Relaxed structures: Fm-3m LiF(100) on F-43m Li2AgSb(100)

5 cells of LiF(100) on 2 of Li2AgSb(100), with [031] along [001]; the film is strained by +5.0% and +5.0% in the plane and −2.8% along its normal. The learned potential PET-MAD placed the film on the substrate, for up to three pairs of terminations. DFT then relaxed up to 6 Å on each side of the interface, with the rest of the substrate held and the rest of the film rigid, and the same atoms of each slab alone.

The interface (14 Ag, 45 F, 73 Li and 14 Sb atoms), relaxed in r2SCAN+rVV10:
146
Lattice="4.6549 4.6549 0 -4.6549 4.6549 0 0 0 53.76" pbc="T T F"
Li -2.327 2.336 6.825
Ag -0.003 4.668 7.364
Sb 0.046 2.131 8.123
Sb -0.046 7.2 8.128
Li 2.538 4.491 8.36
Li -2.543 4.822 8.367
Ag -2.326 2.329 9.783
Li 0.003 4.662 9.933
Li -0.001 0.008 10.039
Ag 2.326 2.331 9.986
Li -0.036 2.348 11.53
Li 0.044 6.968 11.53
Sb -2.322 4.635 11.556
Sb 2.32 4.68 11.557
Ag 0 0 13.17
Li -2.327 2.327 13.17
Li 2.327 2.327 13.17
Ag 0 4.655 13.17
Sb 0 2.327 14.816
Li -2.327 4.655 14.816
Li 2.327 4.655 14.816
Sb 0 6.982 14.816
Li 0 0 16.461
Ag -2.327 2.327 16.461
Ag 2.327 2.327 16.461
Li 0 4.655 16.461
Li 0 2.327 18.107
Sb -2.327 4.655 18.107
Sb 2.327 4.655 18.107
Li 0 6.982 18.107
Ag 0 0 19.753
Li -2.327 2.327 19.753
Li 2.327 2.327 19.753
Ag 0 4.655 19.753
Sb 0 2.327 21.399
Li -2.327 4.655 21.399
Li 2.327 4.655 21.399
Sb 0 6.982 21.399
Li 0 0 23.044
Ag -2.327 2.327 23.044
Ag 2.327 2.327 23.044
Li 0 4.655 23.044
Li -0.034 2.386 24.683
Sb -2.314 4.642 24.677
Sb 2.293 4.665 24.676
Li 0.038 6.944 24.71
Ag -0.02 0.035 26.226
Li 2.315 2.317 26.165
Li -2.312 2.322 26.314
Ag -0.017 4.657 26.415
Li 2.46 4.409 27.868
Li -2.534 4.848 27.858
Sb 0.197 2.318 28.103
Sb -0.191 7.029 28.056
Ag 2.323 6.959 28.917
Li -0.072 4.708 29.506
F -0.148 4.772 31.324
Li -0.158 0.182 31.476
Li -1.042 2.847 31.532
F -2.958 3.921 31.479
F 2.64 5.729 31.48
Li -2.129 5.813 31.531
Li 0.718 6.829 31.477
F 0.785 2.027 31.592
Li 1.793 3.818 31.57
F -1.116 7.616 31.561
F -0.164 0.164 33.444
F -1.098 2.97 33.429
Li -2.943 3.905 33.415
Li -0.164 4.824 33.404
F -1.996 5.732 33.439
Li 2.607 5.742 33.419
F 0.763 6.671 33.408
Li 0.749 2.016 33.468
F 1.677 3.912 33.451
Li -1.072 7.619 33.452
F 0.767 2.028 35.373
Li -1.107 2.965 35.365
F -2.959 3.886 35.363
Li 1.687 3.898 35.372
F -0.166 4.824 35.366
Li 4.487 4.82 35.369
Li -2.017 5.747 35.369
F 2.624 5.76 35.365
Li 0.769 6.682 35.361
F -1.095 7.614 35.37
F -0.168 0.168 37.3
Li 0.763 2.03 37.3
F -1.099 2.961 37.3
Li -2.961 3.892 37.3
F 1.694 3.892 37.3
Li -0.168 4.823 37.3
F -2.03 5.754 37.3
Li 2.625 5.754 37.3
F 0.763 6.685 37.3
Li -1.099 7.616 37.3
Li -0.168 0.168 39.229
F 0.763 2.03 39.229
Li -1.099 2.961 39.229
F -2.961 3.892 39.229
Li 1.694 3.892 39.229
F -0.168 4.823 39.229
Li -2.03 5.754 39.229
F 2.625 5.754 39.229
Li 0.763 6.685 39.229
F -1.099 7.616 39.229
F -0.168 0.168 41.157
Li 0.763 2.03 41.157
F -1.099 2.961 41.157
Li -2.961 3.892 41.157
F 1.694 3.892 41.157
Li -0.168 4.823 41.157
F -2.03 5.754 41.157
Li 2.625 5.754 41.157
F 0.763 6.685 41.157
Li -1.099 7.616 41.157
Li -0.168 0.168 43.086
F 0.763 2.03 43.086
Li -1.099 2.961 43.086
F -2.961 3.892 43.086
Li 1.694 3.892 43.086
F -0.168 4.823 43.086
Li -2.03 5.754 43.086
F 2.625 5.754 43.086
Li 0.763 6.685 43.086
F -1.099 7.616 43.086
Li 0.77 2.042 45.03
F -1.101 2.96 45.018
Li -2.953 3.904 45.03
F 1.692 3.891 45.018
Li -0.16 4.835 45.03
F 4.485 4.822 45.018
F -2.032 5.753 45.018
Li 2.632 5.766 45.03
F 0.761 6.684 45.018
Li -1.091 7.628 45.03
Li -0.166 0.17 46.917
Li -1.097 2.963 46.917
Li 1.696 3.894 46.917
Li -2.028 5.756 46.917
Li 0.765 6.687 46.917
F 0.762 2.033 46.992
F -2.961 3.895 46.992
F -0.169 4.826 46.992
F 2.624 5.757 46.992
F -1.099 7.619 46.992

The strained slab of Fm-3m LiF(100) alone (45 F and 45 Li atoms), relaxed in r2SCAN+rVV10:
90
Lattice="4.6549 4.6549 0 -4.6549 4.6549 0 0 0 28.8" pbc="T T F"
F 0.746 2.046 6.649
F -2.976 3.906 6.649
F -0.184 4.839 6.649
F 2.608 5.769 6.649
F -1.116 7.631 6.649
Li -1.117 2.97 6.709
Li 1.675 3.898 6.709
Li 4.467 4.83 6.708
Li -2.046 5.763 6.708
Li 0.748 6.692 6.709
Li 0.742 2.04 8.597
F -1.115 2.976 8.61
Li -2.981 3.903 8.596
F 1.678 3.907 8.61
Li -0.188 4.833 8.595
F 4.471 4.838 8.609
F -2.046 5.769 8.609
Li 2.604 5.763 8.596
F 0.747 6.699 8.609
Li -1.12 7.627 8.597
F 0.747 2.045 10.54
Li -1.121 2.972 10.542
F -2.977 3.907 10.54
Li 1.672 3.904 10.542
F -0.184 4.838 10.541
Li 4.465 4.834 10.542
Li -2.05 5.765 10.542
F 2.609 5.769 10.541
Li 0.743 6.696 10.542
F -1.115 7.631 10.54
Li 0.745 2.045 12.476
F -1.117 2.976 12.476
Li -2.979 3.907 12.476
F 1.676 3.907 12.476
Li -0.186 4.838 12.476
F 4.469 4.838 12.476
F -2.048 5.769 12.476
Li 2.607 5.769 12.476
F 0.745 6.7 12.476
Li -1.117 7.631 12.476
F 0.745 2.045 14.404
Li -1.117 2.976 14.404
F -2.979 3.907 14.404
Li 1.676 3.907 14.404
F -0.186 4.838 14.404
Li 4.469 4.838 14.404
Li -2.048 5.769 14.404
F 2.607 5.769 14.404
Li 0.745 6.7 14.404
F -1.117 7.631 14.404
Li 0.745 2.045 16.333
F -1.117 2.976 16.333
Li -2.979 3.907 16.333
F 1.676 3.907 16.333
Li -0.186 4.838 16.333
F 4.469 4.838 16.333
F -2.048 5.769 16.333
Li 2.607 5.769 16.333
F 0.745 6.7 16.333
Li -1.117 7.631 16.333
F 0.745 2.045 18.261
Li -1.117 2.976 18.261
F -2.979 3.907 18.261
Li 1.676 3.907 18.261
F -0.186 4.838 18.261
Li 4.469 4.838 18.261
Li -2.048 5.769 18.261
F 2.607 5.769 18.261
Li 0.745 6.7 18.261
F -1.117 7.631 18.261
Li 0.752 2.057 20.206
F -1.119 2.974 20.194
Li -2.972 3.919 20.206
F 1.673 3.905 20.194
Li -0.179 4.85 20.206
F 4.466 4.837 20.194
F -2.05 5.767 20.194
Li 2.614 5.781 20.206
F 0.742 6.698 20.194
Li -1.11 7.643 20.206
Li -0.184 0.185 22.092
Li -1.116 2.978 22.092
Li 1.677 3.909 22.092
Li -2.046 5.771 22.092
Li 0.746 6.702 22.092
F 0.744 2.048 22.168
F -2.98 3.909 22.168
F -0.187 4.84 22.168
F 2.606 5.771 22.168
F -1.118 7.633 22.168
